Relaxed crystal structures

Co3Al2Ge2 (R-3m), relaxed in r2SCAN:
{"group": "R-3m", "cell": {"a": 3.99, "c": 19.125}, "sites": [["Co", "3a", 0, 0, 0], ["Co", "6c", 0, 0, 0.2505], ["Al", "6c", 0, 0, 0.3776], ["Ge", "6c", 0, 0, 0.1263]]}

Co4Be2Ge3 (R-3m), relaxed in r2SCAN:
{"group": "R-3m", "cell": {"a": 3.825, "c": 23.726}, "sites": [["Co", "6c", 0, 0, 0.0978], ["Co", "6c", 0, 0, 0.2998], ["Be", "6c", 0, 0, 0.4013], ["Ge", "3a", 0, 0, 0], ["Ge", "6c", 0, 0, 0.1996]]}

Co5Ge2B (I4/mcm), relaxed in r2SCAN:
{"group": "I4/mcm", "cell": {"a": 8.759, "c": 4.452}, "sites": [["Co", "16k", 0.0705, 0.1987, 0], ["Co", "4b", 0, 0.5, 0.25], ["Ge", "8h", 0.168, 0.668, 0], ["B", "4a", 0, 0, 0.25]]}
